Relaxed surfaces of Cs2NaSbCl6 (Fm-3m)

Miller indices refer to the conventional cell with roughly a = 10.7 Å. A slab's termination, or an adsorbate's site, needn't be the most stable one. Unless it was free, the lattice is the bulk crystal's, which may come from another functional.

A (100) slab (18 Cl, 6 Cs, 3 Na and 3 Sb atoms), relaxed in r2SCAN+rVV10 with the first 10 atoms held:
30
Lattice="7.548 0 0 0 7.548 0 0 0 29.7536" pbc="T T F"
Sb 0 0 13.527
Cl 1.865 1.865 13.527
Cl 5.683 1.865 13.527
Na 3.774 3.774 13.527
Cl 1.865 5.683 13.527
Cl 5.683 5.683 13.527
Cl 0 0 16.165
Cs 3.774 0 16.196
Cs 0 3.774 16.196
Cl 3.774 3.774 16.226
Na 0 0 8.196
Sb 3.774 3.774 8.209
Cl 1.94 1.94 8.456
Cl 5.608 1.94 8.456
Cl 1.94 5.608 8.456
Cl 5.608 5.608 8.456
Cl 3.774 3.774 10.666
Cl 0 0 10.925
Cs 3.774 0 10.871
Cs 0 3.774 10.871
Cl 1.91 1.91 18.796
Cl 5.638 1.91 18.796
Cl 1.91 5.638 18.796
Cl 5.638 5.638 18.796
Sb 3.774 3.774 18.86
Na 0 0 19.048
Cs 3.774 0 21.241
Cs 0 3.774 21.241
Cl 3.774 3.774 21.533
Cl 0 0 21.69

A (110) slab (18 Cl, 6 Cs, 3 Na and 3 Sb atoms), relaxed in r2SCAN+rVV10:
30
Lattice="7.548 0 0 0 10.6744 0 0 0 27.6587" pbc="T T F"
Cl 1.895 0 8.191
Cl 5.653 0 8.191
Sb 0 0 9.807
Cl 0 2.697 9.903
Cl 0 7.978 9.903
Na 0 5.337 10.133
Cs 3.774 2.356 10.257
Cs 3.774 8.318 10.257
Cl 1.869 0 11.947
Cl 5.679 0 11.947
Cl 1.966 5.337 11.896
Cl 5.582 5.337 11.896
Na 3.774 0 13.829
Cs 0 2.478 13.829
Cl 3.774 2.716 13.829
Sb 3.774 5.337 13.829
Cl 3.774 7.959 13.829
Cs 0 8.196 13.829
Cl 1.869 0 15.712
Cl 5.679 0 15.712
Cl 1.966 5.337 15.763
Cl 5.582 5.337 15.763
Cs 3.774 2.356 17.402
Cs 3.774 8.318 17.402
Na 0 5.337 17.526
Cl 0 2.697 17.756
Cl 0 7.978 17.756
Sb 0 0 17.852
Cl 1.895 0 19.467
Cl 5.653 0 19.467

A (100) slab (18 Cl, 6 Cs, 3 Na and 3 Sb atoms), relaxed in r2SCAN+rVV10:
30
Lattice="7.548 0 0 0 7.548 0 0 0 32.3917" pbc="T T F"
Cl 0 0 8.161
Cs 3.774 0 8.577
Sb 0 0 10.731
Cl 1.911 1.848 10.802
Cl 5.637 1.848 10.802
Cl 1.911 5.7 10.802
Cl 5.637 5.7 10.802
Na 3.774 3.774 10.94
Cl 0 0 13.454
Cs 0 3.774 13.49
Cs 3.774 0 13.564
Cl 3.774 3.774 13.563
Na 0 0 16.196
Cl 1.908 1.913 16.196
Cl 5.64 1.913 16.196
Sb 3.774 3.774 16.196
Cl 1.908 5.635 16.196
Cl 5.64 5.635 16.196
Cs 3.774 0 18.828
Cl 3.774 3.774 18.829
Cl 0 0 18.938
Cs 0 3.774 18.902
Na 3.774 3.774 21.452
Cl 1.911 1.848 21.59
Cl 5.637 1.848 21.59
Cl 1.911 5.7 21.59
Cl 5.637 5.7 21.59
Sb 0 0 21.661
Cs 3.774 0 23.814
Cl 0 0 24.23

A (111) slab (36 Cl, 12 Cs, 6 Na and 6 Sb atoms), relaxed in r2SCAN+rVV10 with the first 38 atoms held:
60
Lattice="7.548 0 0 0 13.0735 0 0 0 34.8687" pbc="T T F"
Cl 1.865 1.077 12.795
Cl 5.683 1.077 12.795
Cs 0 4.358 12.812
Cl 3.774 4.383 12.795
Cl 1.909 7.614 12.795
Cl 5.639 7.614 12.795
Cl 0 10.92 12.795
Cs 3.774 10.895 12.812
Na 3.774 2.179 14.353
Na 0 8.716 14.353
Cs 0 0 15.894
Cl 1.865 3.281 15.911
Cl 5.683 3.281 15.911
Cl 0 6.512 15.911
Cs 3.774 6.537 15.894
Cl 1.909 9.818 15.911
Cl 5.639 9.818 15.911
Cl 3.774 13.049 15.911
Sb 0 4.358 17.434
Sb 3.774 10.895 17.434
Cl 0 2.204 18.957
Cs 3.774 2.179 18.975
Cl 1.865 5.435 18.957
Cl 5.683 5.435 18.957
Cs 0 8.716 18.975
Cl 3.774 8.741 18.957
Cl 1.909 11.972 18.957
Cl 5.639 11.972 18.957
Na 0 0 20.516
Na 3.774 6.537 20.516
Cl 1.909 1.102 22.074
Cl 5.639 1.102 22.074
Cl 3.774 4.333 22.074
Cs 0 4.358 22.057
Cl 1.865 7.639 22.074
Cl 5.683 7.639 22.074
Cl 0 10.87 22.074
Cs 3.774 10.895 22.057
Na 0 4.35 8.407
Cl 0 2.015 9.408
Cl 1.904 5.603 9.576
Cl 5.644 5.603 9.576
Cl 1.862 11.861 9.831
Cl 5.686 11.861 9.831
Cl 3.774 8.77 9.893
Cs 0 8.779 9.984
Cs 3.774 2.009 10.102
Sb 3.774 6.638 11.215
Sb 0 12.961 11.164
Sb 3.774 2.078 23.654
Sb 0 8.828 23.705
Cs 3.774 6.707 24.767
Cs 0 13.01 24.885
Cl 1.862 9.928 25.038
Cl 5.686 9.928 25.038
Cl 3.774 13.019 24.976
Cl 1.904 3.113 25.293
Cl 5.644 3.113 25.293
Cl 0 6.7 25.461
Na 0 4.366 26.462

A (210) slab (30 Cl, 10 Cs, 5 Na and 5 Sb atoms), relaxed in r2SCAN+rVV10 with the first 20 atoms held:
50
Lattice="10.6744 0 0 -5.3372 11.9344 0 0 0 29.4668" pbc="T T F"
Na 0 4.774 12.936
Cl 2.699 4.774 12.936
Sb 5.337 4.774 12.936
Cl 7.975 4.774 12.936
Cl 5.337 10.755 12.909
Cl 0 10.727 12.964
Cs 2.669 1.193 14.13
Cs 8.006 1.193 14.13
Cl 5.337 7.133 14.116
Cl 0 7.188 14.144
Cl 5.337 3.594 15.296
Cl -2.638 9.548 15.323
Sb 0 9.548 15.323
Cl 2.638 9.548 15.323
Na 5.337 9.548 15.323
Cl 0 3.567 15.351
Cl 0 0.027 16.53
Cs -2.669 5.967 16.517
Cs 2.669 5.967 16.517
Cl 0 11.907 16.503
Cl 0 1.372 8.267
Cl 5.337 9.539 9.414
Cs 2.365 3.616 9.742
Cs 8.309 3.616 9.742
Sb 5.337 11.841 10.391
Cl -2.643 11.875 10.449
Cl 2.643 11.875 10.449
Cl 0 6.061 10.499
Cl 5.337 5.927 10.582
Na 0 11.928 10.604
Cl 5.337 2.443 11.602
Cs -2.738 8.293 11.804
Cs 2.738 8.293 11.804
Cl 0 2.305 11.868
Cl 2.667 2.296 17.698
Cl 8.008 2.296 17.698
Na 5.337 2.563 17.749
Sb 0 2.401 17.824
Cl 0 8.548 17.776
Cl 5.337 8.304 17.886
Cl 5.337 5.058 18.733
Cs -2.849 10.831 18.69
Cs 2.849 10.831 18.69
Cl 0 4.827 18.77
Cl 0 1.161 20.023
Na 0 7.069 20.046
Cl -2.71 7.489 19.972
Cl 2.71 7.489 19.972
Sb 5.337 7.331 20.152
Cl 5.337 9.68 20.994

A (311) slab (24 Cl, 8 Cs, 4 Na and 4 Sb atoms), relaxed in r2SCAN+rVV10 with the first 15 atoms held:
40
Lattice="7.548 0 0 -3.774 12.5169 0 0 0 30.0585" pbc="T T F"
Cl 1.865 5.14 13.027
Cl 5.683 5.14 13.027
Cs 0 11.379 13.018
Cl 3.774 11.392 12.99
Sb 0 6.827 13.822
Cs 0 2.276 14.627
Cl -1.865 8.515 14.618
Cl 1.865 8.515 14.618
Cl 3.774 2.263 14.655
Na 3.774 10.241 15.432
Cl 0 5.703 16.209
Cs 3.774 5.69 16.236
Cl -1.865 11.967 16.245
Cl 1.865 11.967 16.245
Sb 3.774 1.138 17.041
Cl 0 1.288 8.262
Cs 3.774 1.227 8.676
Cl 3.774 4.7 9.575
Cl -1.914 10.861 9.843
Cl 1.914 10.861 9.843
Cs 0 4.38 10.043
Sb 3.774 12.462 10.506
Cs 3.774 7.962 11.284
Cl 0 7.899 11.497
Cl 1.884 1.695 11.578
Cl 5.664 1.695 11.578
Na 3.774 3.545 11.924
Cs 0 9.062 17.641
Cl 1.865 2.787 17.833
Cl 5.683 2.787 17.833
Cl 3.774 8.945 18.07
Na 0 4.586 18.564
Cs 3.774 12.498 19.105
Cl -1.921 6.402 19.347
Cl 1.921 6.402 19.347
Cl 3.774 0.218 19.651
Sb 3.774 7.886 20.267
Cl -2.03 9.782 20.875
Cl 2.03 9.782 20.875
Na 0 11.111 21.614

A (331) slab (30 Cl, 10 Cs, 5 Na and 5 Sb atoms), relaxed in r2SCAN+rVV10 with the first 21 atoms held:
50
Lattice="7.548 0 0 3.774 16.4504 0 0 0 29.8068" pbc="T T F"
Sb 3.774 6.061 12.455
Cl 3.774 3.493 13.06
Cs 7.548 3.463 13.067
Cl 5.683 11.693 13.088
Cl 9.413 11.693 13.088
Na 3.774 0.866 13.679
Cl 1.909 6.489 14.27
Cl 5.639 6.489 14.27
Cs 3.774 14.719 14.291
Cl 7.548 14.689 14.298
Sb 7.548 12.121 14.903
Cl 1.865 1.304 15.537
Cl 5.683 1.304 15.537
Cs 3.774 9.524 15.516
Cl 7.548 9.554 15.509
Na 7.548 6.926 16.128
Cs 3.774 4.329 16.74
Cl 7.548 4.299 16.747
Cl 5.683 12.549 16.719
Cl 9.413 12.549 16.719
Sb 7.548 1.732 17.352
Cl 5.668 16.315 8.216
Cl 9.428 16.315 8.216
Cs 3.774 2.576 9.643
Cl 7.548 2.573 9.571
Sb 7.548 0.102 9.821
Cl 3.774 13.682 10.445
Cs 7.548 14.372 10.567
Cl 1.912 5.583 10.759
Cl 5.636 5.583 10.759
Na 3.774 11.267 11.229
Cl 3.774 8.731 11.861
Cl 1.842 0.441 11.984
Cl 5.706 0.441 11.984
Cs 7.548 8.31 11.981
Cs 7.548 15.711 17.588
Cl 1.923 7.328 17.994
Cl 5.625 7.328 17.994
Cl 3.774 15.568 18.06
Na 3.774 12.959 18.448
Cs 7.548 10.05 18.961
Cl 1.873 2.149 19.236
Cl 5.675 2.149 19.236
Cl 3.774 10.464 19.265
Sb 3.774 7.929 20.041
Cs 7.548 5.543 20.197
Na 3.774 2.82 20.83
Cl 3.774 5.356 20.924
Cl 5.683 8.41 21.587
Cl 9.413 8.41 21.587
